Relaxed crystal structures

Rb2NiBr5 (P4/mmm), relaxed in r2SCAN+rVV10:
{"group": "P4/mmm", "cell": {"a": 7.127, "c": 5.142}, "sites": [["Rb", "2e", 0, 0.5, 0.5], ["Ni", "1a", 0, 0, 0], ["Br", "1b", 0, 0, 0.5], ["Br", "4j", 0.2381, 0.2381, 0]]}

Rb3Mo2Br9 (R3m), relaxed in r2SCAN+rVV10:
{"group": "R3m", "cell": {"a": 7.433, "c": 27.137}, "sites": [["Rb", "3a", 0, 0, 0.3333], ["Rb", "3a", 0, 0, 0.7873], ["Rb", "3a", 0, 0, 0.5468], ["Mo", "3a", 0, 0, 0.0542], ["Mo", "3a", 0, 0, 0.9476], ["Br", "9b", 0.8288, 0.1712, 0.0008], ["Br", "9b", 0.165, 0.835, 0.1064], ["Br", "9b", 0.1626, 0.8374, 0.8937]]}

Rb3Mo2Br9 (R3m), relaxed in r2SCAN+rVV10:
{"group": "R3m", "cell": {"a": 7.387, "c": 28.17}, "sites": [["Rb", "3a", 0, 0, 0.3333], ["Rb", "3a", 0, 0, 0.7877], ["Rb", "3a", 0, 0, 0.5474], ["Mo", "3a", 0, 0, 0.0614], ["Mo", "3a", 0, 0, 0.94], ["Br", "9b", 0.8382, 0.1618, 0.0006], ["Br", "9b", 0.1686, 0.8314, 0.1082], ["Br", "9b", 0.1657, 0.8343, 0.891]]}

Rb3W2Br9 (R3m), relaxed in r2SCAN+rVV10:
{"group": "R3m", "cell": {"a": 7.514, "c": 26.337}, "sites": [["Rb", "3a", 0, 0, 0.3333], ["Rb", "3a", 0, 0, 0.7865], ["Rb", "3a", 0, 0, 0.547], ["W", "3a", 0, 0, 0.0505], ["W", "3a", 0, 0, 0.9517], ["Br", "9b", 0.8242, 0.1758, 0.0009], ["Br", "9b", 0.1631, 0.8369, 0.1049], ["Br", "9b", 0.1609, 0.8391, 0.8957]]}

RbFeOBr2 (Pbcm), relaxed in r2SCAN+rVV10:
{"group": "Pbcm", "cell": {"a": 6.569, "b": 12.974, "c": 6.001}, "sites": [["Rb", "4d", 0.8586, 0.3928, 0.25], ["Fe", "4d", 0.5052, 0.1852, 0.25], ["Br", "4d", 0.1423, 0.161, 0.25], ["Br", "4d", 0.6588, 0.0152, 0.25], ["O", "4c", 0.5859, 0.25, 0]]}

Rb5Fe2O3Br5 (R-3m), relaxed in r2SCAN+rVV10:
{"group": "R-3m", "cell": {"a": 5.919, "c": 44.857}, "sites": [["Rb", "3a", 0, 0, 0], ["Rb", "6c", 0, 0, 0.4202], ["Rb", "6c", 0, 0, 0.1904], ["Fe", "6c", 0, 0, 0.3212], ["O", "9e", 0.5, 0, 0], ["Br", "6c", 0, 0, 0.2666], ["Br", "6c", 0, 0, 0.1142], ["Br", "3b", 0, 0, 0.5]]}

Rb2TcOBr4 (P4/mmm), relaxed in r2SCAN+rVV10:
{"group": "P4/mmm", "cell": {"a": 7.858, "c": 3.871}, "sites": [["Rb", "2e", 0, 0.5, 0.5], ["Tc", "1a", 0, 0, 0], ["O", "1b", 0, 0, 0.5], ["Br", "4j", 0.2318, 0.2318, 0]]}

RbCoOBr2 (Pbcm), relaxed in r2SCAN+rVV10:
{"group": "Pbcm", "cell": {"a": 6.399, "b": 12.955, "c": 6.139}, "sites": [["Rb", "4d", 0.8629, 0.3986, 0.25], ["Co", "4d", 0.5109, 0.1942, 0.25], ["Br", "4d", 0.143, 0.1635, 0.25], ["Br", "4d", 0.65, 0.0211, 0.25], ["O", "4c", 0.5804, 0.25, 0]]}

RbFeSBr2 (Pbcm), relaxed in r2SCAN+rVV10:
{"group": "Pbcm", "cell": {"a": 6.497, "b": 13.498, "c": 6.888}, "sites": [["Rb", "4d", 0.8876, 0.4034, 0.25], ["Fe", "4d", 0.4791, 0.1697, 0.25], ["Br", "4d", 0.1122, 0.1602, 0.25], ["Br", "4d", 0.624, 0.0062, 0.25], ["S", "4c", 0.5939, 0.25, 0]]}

RbFeSeBr2 (Pbcm), relaxed in r2SCAN+rVV10:
{"group": "Pbcm", "cell": {"a": 6.51, "b": 13.646, "c": 7.188}, "sites": [["Rb", "4d", 0.9081, 0.4009, 0.25], ["Fe", "4d", 0.4634, 0.1641, 0.25], ["Br", "4d", 0.0971, 0.1556, 0.25], ["Br", "4d", 0.6038, 0.0025, 0.25], ["Se", "4c", 0.5913, 0.25, 0]]}

RbFeSBr2 (Immm), relaxed in r2SCAN+rVV10:
{"group": "Immm", "cell": {"a": 7.374, "b": 8.923, "c": 9.358}, "sites": [["Rb", "4h", 0, 0.2607, 0.5], ["Fe", "4i", 0, 0, 0.1396], ["S", "4g", 0, 0.1957, 0], ["Br", "8m", 0.2604, 0, 0.2892]]}

RbFeSBr2 (Cmcm), relaxed in r2SCAN+rVV10:
{"group": "Cmcm", "cell": {"a": 7.467, "b": 16.287, "c": 9.952}, "sites": [["Rb", "4c", 0, 0.7626, 0.25], ["Rb", "4c", 0, 0.4961, 0.25], ["Fe", "8f", 0, 0.1207, 0.1176], ["S", "4c", 0, 0.2276, 0.25], ["S", "4c", 0, 0.0137, 0.25], ["Br", "16h", 0.2655, 0.1266, 0.9853]]}
